Relaxed structures from a DFT study of N at the coincidence interface of Ru(0001) with Si-terminated 3C-SiC(111)

They can include metastable forms and reference structures, such as a clean host or a free molecule. Learned potentials proposed many of the starting structures, and made any amorphous part.

A periodic cell (NRu96), relaxed in r2SCAN:
97
Lattice="10.8164 0 0 -5.4082 9.3673 0 0 0 12.787" pbc="T T T"
Ru -0.103 1.503 1.032
Ru 2.804 1.502 1.034
Ru -1.391 3.924 1.039
Ru 4.092 3.924 1.039
Ru 1.351 4.019 1.032
Ru -4.058 8.545 1.039
Ru 5.396 1.557 1.063
Ru 8.122 1.556 1.063
Ru 6.758 3.898 1.066
Ru -2.702 6.248 1.067
Ru 0.009 6.237 1.063
Ru 2.693 6.237 1.063
Ru 5.402 6.248 1.067
Ru -1.355 8.597 1.063
Ru 1.351 8.586 1.062
Ru 4.056 8.598 1.063
N 1.35 2.342 2.133
Ru 1.349 0.664 3.23
Ru 4.092 0.76 3.224
Ru 6.758 0.786 3.196
Ru 9.424 0.76 3.223
Ru 5.395 3.128 3.2
Ru 8.12 3.127 3.2
Ru -0.104 3.182 3.229
Ru 2.804 3.182 3.23
Ru -1.353 5.454 3.199
Ru 1.35 5.507 3.223
Ru 4.052 5.453 3.2
Ru 6.758 5.465 3.2
Ru -2.717 7.814 3.2
Ru -0.007 7.804 3.196
Ru 2.706 7.804 3.195
Ru 5.416 7.814 3.199
Ru -0.007 1.558 5.345
Ru 2.707 1.558 5.345
Ru 5.411 1.56 5.336
Ru 8.106 1.56 5.337
Ru 1.35 3.908 5.345
Ru 6.758 3.902 5.331
Ru -2.705 6.245 5.331
Ru -0.003 6.249 5.336
Ru 2.704 6.25 5.336
Ru 5.405 6.246 5.331
Ru -1.351 8.582 5.336
Ru 1.35 8.586 5.326
Ru 4.051 8.583 5.336
Ru -1.365 3.909 5.354
Ru 4.065 3.909 5.355
Ru -4.058 8.574 5.355
Ru 1.35 0.78 7.46
Ru 4.056 0.78 7.46
Ru 6.758 0.777 7.459
Ru 9.459 0.78 7.46
Ru -0.003 3.123 7.46
Ru 2.702 3.123 7.46
Ru 5.41 3.123 7.464
Ru 8.106 3.124 7.464
Ru -1.357 5.467 7.464
Ru 1.35 5.467 7.46
Ru 4.056 5.468 7.464
Ru 6.758 5.465 7.458
Ru -2.705 7.803 7.464
Ru 0 7.808 7.459
Ru 2.699 7.808 7.459
Ru 5.405 7.803 7.464
Ru -0.002 1.561 9.59
Ru 2.703 1.561 9.59
Ru 5.41 1.56 9.585
Ru 8.107 1.561 9.586
Ru -1.356 3.904 9.589
Ru 1.35 3.904 9.589
Ru 4.057 3.904 9.589
Ru 6.759 3.907 9.59
Ru -2.708 6.243 9.59
Ru -0.003 6.249 9.586
Ru 2.704 6.248 9.585
Ru 5.409 6.243 9.591
Ru -4.058 8.584 9.589
Ru -1.351 8.584 9.585
Ru 1.351 8.586 9.592
Ru 4.052 8.584 9.585
Ru 1.35 0.775 11.704
Ru 4.065 0.775 11.695
Ru 6.758 0.782 11.718
Ru 9.451 0.775 11.694
Ru -0.007 3.126 11.704
Ru 2.707 3.127 11.704
Ru 5.411 3.124 11.712
Ru 8.105 3.124 11.713
Ru -1.357 5.469 11.713
Ru 1.35 5.477 11.695
Ru 4.057 5.469 11.714
Ru 6.758 5.465 11.723
Ru -2.705 7.802 11.713
Ru -0.003 7.806 11.719
Ru 2.704 7.806 11.718
Ru 5.405 7.802 11.713

A periodic cell (NRu96), relaxed in r2SCAN:
97
Lattice="10.8164 0 0 -5.4082 9.3673 0 0 0 12.787" pbc="T T T"
Ru 0 1.393 0.936
Ru -1.486 3.967 0.935
Ru 1.487 3.966 0.936
Ru 2.718 1.541 1.054
Ru 8.101 1.54 1.054
Ru 5.409 1.55 1.06
Ru 4.062 3.88 1.059
Ru 6.754 3.88 1.06
Ru -2.698 6.241 1.06
Ru 0.001 6.246 1.055
Ru 2.699 6.24 1.06
Ru 5.409 6.231 1.062
Ru -4.044 8.574 1.06
Ru -1.353 8.571 1.06
Ru 1.354 8.572 1.06
Ru 4.045 8.573 1.06
N -0.001 3.109 1.685
Ru 1.358 0.756 3.216
Ru 4.053 0.769 3.19
Ru 6.764 0.77 3.19
Ru 9.46 0.756 3.215
Ru 2.716 3.111 3.216
Ru 5.408 3.111 3.192
Ru 8.1 3.111 3.215
Ru 4.051 5.449 3.187
Ru 6.765 5.449 3.186
Ru -1.359 5.462 3.215
Ru 1.359 5.462 3.214
Ru -2.705 7.792 3.192
Ru -0.001 7.79 3.19
Ru 2.706 7.792 3.192
Ru 5.408 7.799 3.187
Ru 0.001 3.109 3.523
Ru 2.712 1.543 5.333
Ru 5.409 1.546 5.319
Ru 8.105 1.543 5.333
Ru 4.059 3.888 5.325
Ru 6.759 3.889 5.325
Ru -2.704 6.234 5.324
Ru 0.001 6.24 5.332
Ru 2.704 6.234 5.324
Ru 5.409 6.231 5.311
Ru -4.053 8.572 5.325
Ru -1.35 8.574 5.319
Ru 1.351 8.574 5.319
Ru 4.054 8.572 5.324
Ru 0.002 1.488 5.394
Ru -1.403 3.919 5.393
Ru 1.405 3.92 5.393
Ru 4.058 5.453 7.445
Ru 6.758 5.453 7.445
Ru 5.408 7.79 7.445
Ru 1.361 0.757 7.463
Ru 4.061 0.765 7.454
Ru 6.756 0.765 7.454
Ru 9.456 0.758 7.463
Ru 0 3.109 7.454
Ru 2.716 3.106 7.464
Ru 5.409 3.108 7.453
Ru 8.1 3.106 7.464
Ru -1.355 5.463 7.463
Ru 1.355 5.464 7.463
Ru -2.703 7.793 7.452
Ru 0 7.798 7.455
Ru 2.704 7.793 7.454
Ru 0.001 1.542 9.578
Ru 2.711 1.543 9.571
Ru 5.409 1.547 9.583
Ru 8.107 1.544 9.572
Ru -1.356 3.892 9.577
Ru 1.357 3.892 9.577
Ru 4.064 3.894 9.579
Ru 6.754 3.895 9.58
Ru -2.711 6.235 9.58
Ru 0 6.237 9.572
Ru 2.712 6.235 9.579
Ru 5.409 6.231 9.576
Ru -4.056 8.565 9.58
Ru -1.351 8.573 9.583
Ru 1.352 8.573 9.583
Ru 4.057 8.565 9.58
Ru 1.377 0.752 11.684
Ru 4.058 0.767 11.705
Ru 6.76 0.768 11.705
Ru 9.441 0.751 11.684
Ru 0 3.109 11.665
Ru 2.73 3.096 11.683
Ru 5.408 3.11 11.71
Ru 8.086 3.096 11.684
Ru -1.354 5.481 11.684
Ru 1.353 5.48 11.684
Ru 4.062 5.455 11.709
Ru 6.755 5.455 11.709
Ru -2.705 7.793 11.71
Ru 0 7.794 11.705
Ru 2.705 7.793 11.71
Ru 5.408 7.786 11.709

A periodic cell (NRu95), relaxed in r2SCAN:
96
Lattice="10.8164 0 0 -5.4082 9.3673 0 0 0 12.787" pbc="T T T"
N 0.003 1.559 0.015
Ru 2.728 1.558 1.101
Ru 5.408 1.553 1.082
Ru 8.087 1.558 1.102
Ru -1.366 3.917 1.101
Ru 1.367 3.918 1.101
Ru 4.06 3.899 1.086
Ru 6.756 3.899 1.086
Ru -2.702 6.24 1.082
Ru 0 6.242 1.08
Ru 2.702 6.24 1.082
Ru 5.408 6.235 1.087
Ru -4.046 8.557 1.101
Ru -1.349 8.579 1.079
Ru 1.349 8.579 1.08
Ru 4.047 8.558 1.101
Ru 1.331 0.787 3.215
Ru 4.061 0.772 3.216
Ru 6.756 0.772 3.217
Ru 9.484 0.787 3.213
Ru 0 3.093 3.213
Ru 2.698 3.115 3.204
Ru 5.407 3.119 3.221
Ru 8.116 3.114 3.204
Ru -1.352 5.465 3.216
Ru 1.351 5.465 3.216
Ru 4.058 5.458 3.221
Ru 6.758 5.459 3.221
Ru -2.699 7.798 3.215
Ru -0.001 7.801 3.214
Ru 2.699 7.798 3.216
Ru 5.408 7.807 3.205
Ru 0 1.556 5.321
Ru 2.701 1.553 5.341
Ru 5.409 1.557 5.345
Ru 8.116 1.552 5.342
Ru -1.347 3.897 5.34
Ru 1.347 3.897 5.34
Ru 4.056 3.897 5.342
Ru 6.761 3.897 5.341
Ru -2.705 6.24 5.346
Ru 0 6.238 5.343
Ru 2.705 6.239 5.345
Ru 5.409 6.24 5.342
Ru -4.054 8.585 5.341
Ru -1.354 8.582 5.343
Ru 1.354 8.582 5.343
Ru 4.054 8.586 5.341
Ru 1.354 0.774 7.468
Ru 4.055 0.776 7.476
Ru 6.761 0.776 7.476
Ru 9.462 0.774 7.468
Ru 0 3.12 7.469
Ru 2.702 3.116 7.452
Ru 5.409 3.119 7.475
Ru 8.114 3.117 7.452
Ru -1.352 5.458 7.476
Ru 1.352 5.458 7.476
Ru 4.057 5.459 7.475
Ru 6.76 5.459 7.475
Ru -2.705 7.802 7.476
Ru -0.001 7.801 7.473
Ru 2.705 7.803 7.476
Ru 5.408 7.803 7.452
Ru 0 1.556 9.56
Ru 2.706 1.56 9.61
Ru 5.408 1.556 9.601
Ru 8.113 1.559 9.611
Ru -1.356 3.896 9.61
Ru 1.356 3.896 9.611
Ru 4.053 3.896 9.601
Ru 6.764 3.897 9.602
Ru -2.703 6.24 9.602
Ru 0 6.237 9.601
Ru 2.704 6.24 9.602
Ru 5.409 6.243 9.6
Ru -4.06 8.578 9.611
Ru -1.353 8.582 9.601
Ru 1.354 8.582 9.601
Ru 4.059 8.58 9.612
Ru 1.389 0.755 11.73
Ru 4.054 0.776 11.736
Ru 6.761 0.776 11.736
Ru 9.429 0.755 11.732
Ru 5.407 3.117 11.733
Ru 0 3.161 11.731
Ru -1.352 5.458 11.737
Ru 1.352 5.457 11.737
Ru 4.056 5.46 11.733
Ru 6.76 5.46 11.734
Ru -2.706 7.803 11.736
Ru 0 7.801 11.729
Ru 2.706 7.803 11.737
Ru 2.716 3.124 11.751
Ru 8.1 3.124 11.751
Ru 5.408 7.787 11.751

A periodic cell (C36NRu84Si36), relaxed in r2SCAN with the first 30 atoms held:
157
Lattice="8.1126 4.6838 0 -8.1126 4.6838 0 0 0 25.0647" pbc="T T T"
Si 0.049 0.054 21.236
Si -2.673 1.611 21.236
Si 2.736 1.611 21.236
Si -5.365 3.158 21.236
Si 0.044 3.159 21.236
Si 5.453 3.158 21.236
Si -2.655 4.737 21.236
Si 2.754 4.737 21.236
Si 0.032 6.295 21.236
C 0.943 1.608 21.711
C -1.761 6.291 21.711
C 3.647 6.291 21.711
C -1.761 3.169 21.886
C 3.648 3.169 21.886
C -4.466 4.73 21.921
C 0.943 4.73 21.921
C 6.351 4.73 21.921
C 0.943 7.853 21.886
Ru -1.768 1.61 23.75
Ru 0.943 1.608 23.803
Ru -5.817 3.943 23.75
Ru -0.408 3.943 23.75
Ru 5 3.943 23.75
Ru -3.108 3.953 23.75
Ru 2.301 3.953 23.75
Ru -4.472 6.295 23.75
Ru -1.761 6.291 23.803
Ru 0.937 6.294 23.75
Ru 3.647 6.291 23.803
Ru -0.404 8.637 23.75
Ru -3.118 2.395 0.759
Ru -0.432 2.389 0.761
Ru 2.292 2.394 0.761
Ru -7.18 4.718 0.754
Ru -4.479 4.728 0.765
Ru -1.772 4.717 0.758
Ru 0.931 4.728 0.764
Ru 3.637 4.718 0.759
Ru 6.34 4.728 0.766
Ru -3.135 7.075 0.76
Ru -0.413 7.08 0.761
Ru 2.272 7.075 0.761
Ru -1.791 1.605 2.877
Ru 0.915 1.603 2.899
Ru -5.846 3.947 2.887
Ru -3.141 3.947 2.876
Ru -0.436 3.946 2.876
Ru 2.268 3.948 2.878
Ru 4.973 3.946 2.878
Ru -4.494 6.287 2.876
Ru -1.789 6.288 2.892
Ru 0.914 6.286 2.875
Ru 3.619 6.288 2.89
Ru -0.435 8.632 2.885
Ru -3.159 2.387 5.01
Ru -0.457 2.388 5.016
Ru 2.256 2.388 5.018
Ru -7.215 4.72 5.004
Ru -4.51 4.723 5.029
Ru -1.81 4.721 5.012
Ru 0.897 4.722 5.019
Ru 3.6 4.722 5.013
Ru 6.301 4.723 5.026
Ru -3.159 7.07 5.005
Ru -0.452 7.064 5.018
Ru 2.25 7.068 5.017
Ru -1.82 1.608 7.127
Ru 0.884 1.605 7.142
Ru -0.479 3.949 7.149
Ru 4.926 3.945 7.149
Ru -4.515 6.284 7.134
Ru 0.894 6.285 7.133
Ru -0.478 8.616 7.139
Ru -5.876 3.94 7.153
Ru -3.18 3.941 7.158
Ru 2.234 3.94 7.155
Ru -1.821 6.281 7.154
Ru 3.58 6.287 7.159
Ru -3.203 2.378 9.246
Ru -7.25 4.724 9.206
Ru 0.862 4.713 9.244
Ru 6.251 4.737 9.237
Ru -0.481 2.386 9.251
Ru 2.237 2.374 9.255
Ru -4.545 4.727 9.279
Ru -1.851 4.724 9.275
Ru 3.56 4.731 9.275
Ru -0.476 7.035 9.263
Ru -3.172 7.064 9.258
Ru 2.231 7.066 9.3
Ru -0.634 8.546 11.247
Ru -1.91 1.622 11.299
Ru 0.854 1.726 11.333
Ru -0.462 3.898 11.346
Ru 4.942 3.905 11.341
Ru -3.182 3.958 11.348
Ru 2.219 3.964 11.347
Ru 0.825 6.233 11.332
Ru -4.565 6.305 11.345
Ru -5.834 3.89 11.383
Ru -1.852 6.276 11.441
Ru 3.564 6.29 11.451
N -7.401 4.711 12.276
Si -2.542 1.613 13.652
Si -5.329 3.212 13.695
Si 0.085 3.202 13.699
Si 5.49 3.226 13.662
Si -2.646 4.68 13.656
Si 2.773 4.682 13.658
Si -5.255 6.315 13.713
Si 0.145 6.288 13.689
Si -7.93 4.728 13.946
C -1.713 6.293 14.222
C 3.713 6.286 14.222
C 1.035 1.656 14.385
C -1.708 3.172 14.367
C 3.718 3.19 14.382
C -4.414 4.735 14.386
C 1.001 4.731 14.382
C 6.454 4.737 14.358
C 1.016 7.824 14.443
Si -1.72 3.173 16.234
Si 3.697 3.18 16.244
Si -4.425 4.734 16.246
Si 0.99 4.733 16.247
Si 6.404 4.737 16.244
Si -1.725 6.293 16.178
Si 3.693 6.292 16.18
Si 1.005 1.641 16.263
Si 0.998 7.834 16.285
C -3.53 3.159 16.836
C -0.828 4.745 16.833
C 4.594 4.749 16.834
C -3.513 6.297 16.84
C -0.827 7.84 16.844
C -0.808 1.618 16.857
C 1.896 3.183 16.877
C -6.231 4.741 16.868
C 1.909 6.283 16.859
Si -0.83 1.613 18.736
Si -3.544 3.162 18.725
Si 1.873 3.173 18.746
Si -6.245 4.738 18.742
Si -0.841 4.741 18.724
Si 4.573 4.743 18.727
Si -3.53 6.294 18.727
Si 1.884 6.289 18.739
Si -0.842 7.845 18.73
C 0.05 0.033 19.343
C -2.624 1.609 19.345
C 2.788 1.609 19.348
C -5.35 3.186 19.347
C 0.057 3.191 19.343
C 5.464 3.188 19.341
C -2.653 4.717 19.338
C 0.083 6.29 19.341
C 2.765 4.72 19.352

A periodic cell (C36NRu84Si36), relaxed in r2SCAN with the first 30 atoms held:
157
Lattice="8.1126 4.6838 0 -8.1126 4.6838 0 0 0 25.0647" pbc="T T T"
Si 0.049 0.054 21.236
Si -2.673 1.611 21.236
Si 2.736 1.611 21.236
Si -5.365 3.158 21.236
Si 0.044 3.159 21.236
Si 5.453 3.158 21.236
Si -2.655 4.737 21.236
Si 2.754 4.737 21.236
Si 0.032 6.295 21.236
C 0.943 1.608 21.711
C -1.761 6.291 21.711
C 3.647 6.291 21.711
C -1.761 3.169 21.886
C 3.648 3.169 21.886
C -4.466 4.73 21.921
C 0.943 4.73 21.921
C 6.351 4.73 21.921
C 0.943 7.853 21.886
Ru -1.768 1.61 23.75
Ru 0.943 1.608 23.803
Ru -5.817 3.943 23.75
Ru -0.408 3.943 23.75
Ru 5 3.943 23.75
Ru -3.108 3.953 23.75
Ru 2.301 3.953 23.75
Ru -4.472 6.295 23.75
Ru -1.761 6.291 23.803
Ru 0.937 6.294 23.75
Ru 3.647 6.291 23.803
Ru -0.404 8.637 23.75
Ru -3.095 2.404 0.758
Ru -0.41 2.401 0.759
Ru 2.314 2.404 0.758
Ru -7.157 4.727 0.758
Ru -4.457 4.74 0.762
Ru -1.749 4.727 0.76
Ru 0.953 4.739 0.764
Ru 3.659 4.727 0.761
Ru 6.362 4.74 0.764
Ru -3.114 7.084 0.759
Ru -0.39 7.088 0.758
Ru 2.294 7.084 0.758
Ru -1.742 1.624 2.878
Ru 0.965 1.624 2.891
Ru -5.796 3.966 2.882
Ru -3.095 3.969 2.876
Ru -0.387 3.966 2.876
Ru 2.315 3.967 2.877
Ru 5.021 3.966 2.876
Ru -4.446 6.307 2.879
Ru -1.739 6.309 2.891
Ru 0.963 6.308 2.875
Ru 3.668 6.308 2.89
Ru -0.388 8.652 2.875
Ru -3.08 2.416 5.013
Ru -0.379 2.42 5.008
Ru 2.33 2.415 5.011
Ru -7.137 4.755 5.011
Ru -4.435 4.758 5.023
Ru -1.731 4.753 5.009
Ru 0.977 4.758 5.024
Ru 3.675 4.755 5.012
Ru 6.386 4.759 5.02
Ru -3.082 7.104 5.008
Ru -0.37 7.1 5.014
Ru 2.324 7.103 5.01
Ru -1.719 1.647 7.144
Ru 0.983 1.64 7.145
Ru -3.066 3.976 7.146
Ru -0.368 4.001 7.138
Ru 5.038 4.006 7.13
Ru -4.41 6.331 7.146
Ru -1.705 6.322 7.138
Ru 0.995 6.332 7.149
Ru 3.688 6.327 7.146
Ru -0.366 8.66 7.145
Ru -5.778 3.987 7.153
Ru 2.339 3.981 7.152
Ru 2.343 2.421 9.238
Ru -0.368 2.451 9.217
Ru -4.401 4.766 9.243
Ru 6.411 4.783 9.247
Ru -3.015 7.148 9.2
Ru -3.077 2.419 9.266
Ru -7.135 4.771 9.253
Ru -1.715 4.781 9.262
Ru 0.993 4.77 9.267
Ru 3.696 4.776 9.277
Ru -0.352 7.102 9.271
Ru 2.358 7.116 9.252
Ru -1.748 1.657 11.34
Ru -0.345 3.929 11.328
Ru 5.087 3.939 11.31
Ru -3.008 4.006 11.342
Ru 2.363 4.038 11.326
Ru 0.987 6.326 11.333
Ru -4.232 6.353 11.261
Ru 0.84 1.663 11.363
Ru -5.755 3.936 11.399
Ru 3.686 6.331 11.42
Ru -1.68 6.352 11.439
Ru -0.37 8.696 11.351
N -5.683 5.745 12.302
Si -2.637 1.574 13.658
Si -5.419 3.183 13.695
Si -0.007 3.168 13.7
Si 5.384 3.178 13.659
Si -2.723 4.655 13.692
Si 2.673 4.656 13.658
Si 8.075 4.667 13.716
Si 0.075 6.261 13.654
Si -5.437 6.192 13.962
C -1.789 6.264 14.22
C 3.619 6.253 14.225
C 0.85 1.571 14.394
C -1.793 3.136 14.378
C 3.591 3.106 14.357
C 0.91 4.702 14.375
C 6.296 4.695 14.384
C 0.91 7.826 14.377
C -4.48 4.673 14.455
Si -1.79 3.141 16.245
Si 3.614 3.142 16.245
Si 0.916 4.708 16.238
Si 6.315 4.704 16.245
Si -1.782 6.271 16.178
Si 3.623 6.265 16.181
Si 0.917 7.831 16.242
Si 0.879 1.583 16.268
Si -4.48 4.686 16.292
C -0.892 4.719 16.835
C 4.508 4.712 16.837
C -3.571 6.27 16.845
C 1.834 6.27 16.835
C -0.891 7.82 16.839
C -0.901 1.582 16.879
C -3.589 3.119 16.861
C 1.81 3.14 16.859
C -6.301 4.713 16.869
Si -0.879 1.593 18.748
Si -3.582 3.139 18.74
Si 1.825 3.152 18.737
Si -6.289 4.719 18.743
Si -0.88 4.725 18.725
Si 4.524 4.722 18.729
Si -3.567 6.28 18.731
Si 1.839 6.278 18.725
Si -0.88 7.831 18.727
C 0.014 0.018 19.348
C 2.752 1.594 19.344
C -5.386 3.171 19.347
C 0.018 3.175 19.344
C 5.43 3.175 19.341
C -2.687 4.702 19.342
C 2.72 4.705 19.345
C 0.047 6.277 19.338
C -2.664 1.587 19.353

A periodic cell (C36NRu84Si36), relaxed in r2SCAN with the first 30 atoms held:
157
Lattice="8.1126 4.6838 0 -8.1126 4.6838 0 0 0 25.0647" pbc="T T T"
Si 0.049 0.054 21.236
Si -2.673 1.611 21.236
Si 2.736 1.611 21.236
Si -5.365 3.158 21.236
Si 0.044 3.159 21.236
Si 5.453 3.158 21.236
Si -2.655 4.737 21.236
Si 2.754 4.737 21.236
Si 0.032 6.295 21.236
C 0.943 1.608 21.711
C -1.761 6.291 21.711
C 3.647 6.291 21.711
C -1.761 3.169 21.886
C 3.648 3.169 21.886
C -4.466 4.73 21.921
C 0.943 4.73 21.921
C 6.351 4.73 21.921
C 0.943 7.853 21.886
Ru -1.768 1.61 23.75
Ru 0.943 1.608 23.803
Ru -5.817 3.943 23.75
Ru -0.408 3.943 23.75
Ru 5 3.943 23.75
Ru -3.108 3.953 23.75
Ru 2.301 3.953 23.75
Ru -4.472 6.295 23.75
Ru -1.761 6.291 23.803
Ru 0.937 6.294 23.75
Ru 3.647 6.291 23.803
Ru -0.404 8.637 23.75
Ru -3.105 2.397 0.763
Ru -0.421 2.392 0.764
Ru 2.304 2.396 0.764
Ru -7.169 4.718 0.761
Ru -4.467 4.731 0.765
Ru -1.759 4.718 0.764
Ru 0.943 4.733 0.764
Ru 3.648 4.718 0.764
Ru 6.352 4.731 0.764
Ru -3.125 7.077 0.764
Ru -0.4 7.08 0.76
Ru 2.283 7.077 0.761
Ru -1.765 1.606 2.886
Ru 0.941 1.605 2.897
Ru -5.821 3.948 2.892
Ru -0.408 3.949 2.886
Ru -3.116 3.954 2.885
Ru 2.291 3.951 2.886
Ru 4.999 3.951 2.888
Ru -4.467 6.29 2.887
Ru -1.761 6.293 2.897
Ru 0.941 6.293 2.892
Ru 3.643 6.292 2.897
Ru -0.41 8.634 2.891
Ru -3.11 2.392 5.026
Ru -0.418 2.393 5.027
Ru 2.298 2.391 5.027
Ru -7.176 4.73 5.031
Ru -4.467 4.732 5.037
Ru -1.766 4.724 5.026
Ru 0.939 4.729 5.037
Ru 3.641 4.724 5.028
Ru 6.347 4.731 5.037
Ru -3.122 7.077 5.027
Ru -0.411 7.072 5.031
Ru 2.292 7.075 5.03
Ru 0.938 1.618 7.141
Ru -1.774 6.286 7.141
Ru 3.652 6.288 7.141
Ru -1.763 1.62 7.165
Ru -3.108 3.944 7.166
Ru -0.422 3.947 7.167
Ru 2.296 3.936 7.169
Ru -5.823 3.957 7.16
Ru 4.982 3.954 7.17
Ru -4.459 6.303 7.169
Ru 0.947 6.292 7.159
Ru -0.417 8.629 7.159
Ru -4.448 4.742 9.248
Ru 0.939 4.708 9.248
Ru 6.329 4.744 9.248
Ru -3.138 2.366 9.303
Ru -0.385 2.383 9.303
Ru 2.27 2.367 9.306
Ru -7.186 4.833 9.257
Ru -1.775 4.758 9.303
Ru 3.633 4.759 9.307
Ru -0.497 7.011 9.256
Ru 2.385 7.034 9.257
Ru -3.089 7.067 9.306
N 0.936 7.853 10.489
Ru -1.795 1.601 11.343
Ru -0.394 3.928 11.343
Ru 5.024 3.92 11.347
Ru -3.108 3.978 11.344
Ru 2.302 3.99 11.348
Ru -4.511 6.282 11.348
Ru 0.942 1.681 11.534
Ru -5.712 3.981 11.466
Ru 0.91 6.183 11.468
Ru -1.829 6.259 11.528
Ru 3.703 6.255 11.532
Ru -0.495 8.712 11.47
Si 0.003 0.003 13.711
Si -2.605 1.601 13.672
Si -5.389 3.221 13.709
Si 0.014 3.224 13.671
Si 5.428 3.23 13.669
Si -2.701 4.68 13.671
Si 2.699 4.681 13.669
Si -5.306 6.276 13.669
Si 0.094 6.281 13.71
C 0.941 1.607 14.219
C -1.765 6.292 14.219
C 3.644 6.29 14.219
C -1.764 3.168 14.364
C 3.645 3.168 14.362
C -4.458 4.733 14.4
C 0.938 4.719 14.4
C 6.341 4.736 14.4
C 0.941 7.852 14.389
Si 0.943 1.61 16.181
Si -1.763 3.168 16.23
Si 3.645 3.168 16.228
Si -4.463 4.732 16.25
Si 0.941 4.724 16.25
Si 6.345 4.732 16.25
Si -1.766 6.291 16.181
Si 3.646 6.288 16.18
Si 0.941 7.852 16.248
C -0.847 1.61 16.835
C -3.57 3.154 16.835
C 1.84 3.154 16.839
C -6.276 4.743 16.838
C -0.872 4.741 16.835
C 4.535 4.739 16.838
C -3.552 6.296 16.839
C 1.857 6.29 16.838
C -0.87 7.84 16.838
Si -0.85 1.609 18.724
Si -3.569 3.158 18.724
Si 1.84 3.158 18.726
Si -6.275 4.739 18.726
Si -0.868 4.738 18.724
Si 4.54 4.738 18.726
Si -3.555 6.294 18.726
Si 1.854 6.291 18.726
Si -0.866 7.843 18.726
C 0.029 0.032 19.338
C -2.644 1.604 19.338
C 2.764 1.605 19.34
C -5.374 3.186 19.338
C 0.034 3.187 19.338
C 5.442 3.187 19.34
C -2.676 4.715 19.338
C 2.733 4.714 19.34
C 0.059 6.288 19.338

A periodic cell (C36NRu83Si36), relaxed in r2SCAN with the first 30 atoms held:
156
Lattice="8.1126 4.6838 0 -8.1126 4.6838 0 0 0 25.0647" pbc="T T T"
Si 0.049 0.054 21.236
Si -2.673 1.611 21.236
Si 2.736 1.611 21.236
Si -5.365 3.158 21.236
Si 0.044 3.159 21.236
Si 5.453 3.158 21.236
Si -2.655 4.737 21.236
Si 2.754 4.737 21.236
Si 0.032 6.295 21.236
C 0.943 1.608 21.711
C -1.761 6.291 21.711
C 3.647 6.291 21.711
C -1.761 3.169 21.886
C 3.648 3.169 21.886
C -4.466 4.73 21.921
C 0.943 4.73 21.921
C 6.351 4.73 21.921
C 0.943 7.853 21.886
Ru -1.768 1.61 23.75
Ru 0.943 1.608 23.803
Ru -5.817 3.943 23.75
Ru -0.408 3.943 23.75
Ru 5 3.943 23.75
Ru -3.108 3.953 23.75
Ru 2.301 3.953 23.75
Ru -4.472 6.295 23.75
Ru -1.761 6.291 23.803
Ru 0.937 6.294 23.75
Ru 3.647 6.291 23.803
Ru -0.404 8.637 23.75
Ru -3.105 2.402 0.768
Ru -0.418 2.399 0.764
Ru 2.302 2.402 0.765
Ru -7.167 4.726 0.764
Ru -4.466 4.738 0.772
Ru -1.758 4.724 0.765
Ru 0.941 4.736 0.769
Ru 3.649 4.725 0.764
Ru 6.352 4.737 0.772
Ru -3.124 7.083 0.768
Ru -0.4 7.086 0.768
Ru 2.285 7.083 0.767
Ru -1.761 1.623 2.887
Ru 0.945 1.626 2.918
Ru -5.818 3.965 2.894
Ru -3.112 3.966 2.89
Ru -0.405 3.964 2.906
Ru 2.293 3.966 2.891
Ru 4.999 3.965 2.894
Ru -4.469 6.307 2.891
Ru -1.76 6.306 2.906
Ru 0.942 6.302 2.889
Ru 3.649 6.306 2.905
Ru -0.407 8.651 2.892
Ru -3.113 2.42 5.038
Ru -0.418 2.415 5.04
Ru -7.173 4.746 5.028
Ru -4.467 4.755 5.047
Ru -1.765 4.753 5.031
Ru 3.648 4.753 5.032
Ru 6.351 4.753 5.044
Ru -3.111 7.101 5.03
Ru -0.41 7.096 5.042
Ru 2.293 7.1 5.033
Ru 2.299 2.417 5.052
Ru 0.94 4.759 5.057
Ru -1.767 1.642 7.143
Ru 0.939 1.642 7.167
Ru -5.817 3.989 7.167
Ru -3.115 3.986 7.187
Ru -0.423 3.989 7.182
Ru 2.294 3.983 7.171
Ru 5.003 3.985 7.179
Ru -4.451 6.327 7.151
Ru -1.764 6.325 7.186
Ru 0.947 6.336 7.169
Ru 3.653 6.333 7.183
Ru -0.413 8.656 7.182
Ru -3.094 2.439 9.307
Ru -0.407 2.429 9.297
Ru 2.282 2.404 9.308
Ru -7.17 4.768 9.266
Ru -4.491 4.806 9.288
Ru -1.759 4.787 9.32
Ru 0.903 4.811 9.295
Ru 3.687 4.802 9.278
Ru 6.371 4.789 9.265
Ru -3.111 7.122 9.309
Ru -0.412 7.095 9.325
Ru 2.309 7.113 9.282
N 0.896 3.178 10.609
Ru -3.112 4.059 11.331
Ru -1.834 1.604 11.381
Ru -5.792 3.942 11.36
Ru 5.051 3.968 11.352
Ru 2.403 4.106 11.402
Ru -4.478 6.32 11.385
Ru 0.921 6.39 11.379
Ru 3.653 6.369 11.425
Ru -0.377 8.745 11.358
Ru -1.771 6.352 11.481
Ru 0.852 1.731 11.908
Si -2.699 4.673 13.644
Si -2.631 1.563 13.668
Si 0.024 3.113 13.733
Si -5.4 3.188 13.667
Si 5.409 3.198 13.663
Si 2.738 4.658 13.682
Si -5.284 6.257 13.693
Si 0.087 6.262 13.655
Si -0.008 9.292 13.698
C 0.963 1.524 14.241
C -1.767 6.271 14.209
C 3.641 6.266 14.243
C -1.759 3.142 14.324
C 0.924 4.672 14.323
C 3.648 3.143 14.392
C -4.459 4.692 14.379
C 6.338 4.702 14.385
C 0.942 7.804 14.383
Si 0.949 1.572 16.189
Si -1.762 3.148 16.214
Si 3.65 3.145 16.243
Si -4.461 4.705 16.236
Si 0.933 4.699 16.212
Si 6.344 4.706 16.24
Si -1.765 6.274 16.167
Si 3.646 6.27 16.18
Si 0.941 7.821 16.238
C -0.845 1.589 16.821
C -3.565 3.134 16.828
C 1.833 3.132 16.824
C -6.273 4.712 16.834
C -0.871 4.72 16.816
C 4.538 4.721 16.841
C -3.55 6.269 16.834
C 1.853 6.259 16.824
C -0.869 7.819 16.833
Si -0.85 1.596 18.719
Si -3.565 3.146 18.72
Si 1.837 3.147 18.72
Si -6.273 4.723 18.725
Si -0.867 4.725 18.715
Si 4.542 4.725 18.726
Si -3.553 6.278 18.723
Si 1.851 6.272 18.718
Si -0.866 7.83 18.723
C 0.03 0.021 19.334
C -2.643 1.594 19.336
C -5.373 3.17 19.331
C 0.033 3.176 19.333
C 5.442 3.174 19.337
C -2.673 4.703 19.335
C 2.733 4.701 19.337
C -5.349 6.277 19.334
C 0.059 6.276 19.334
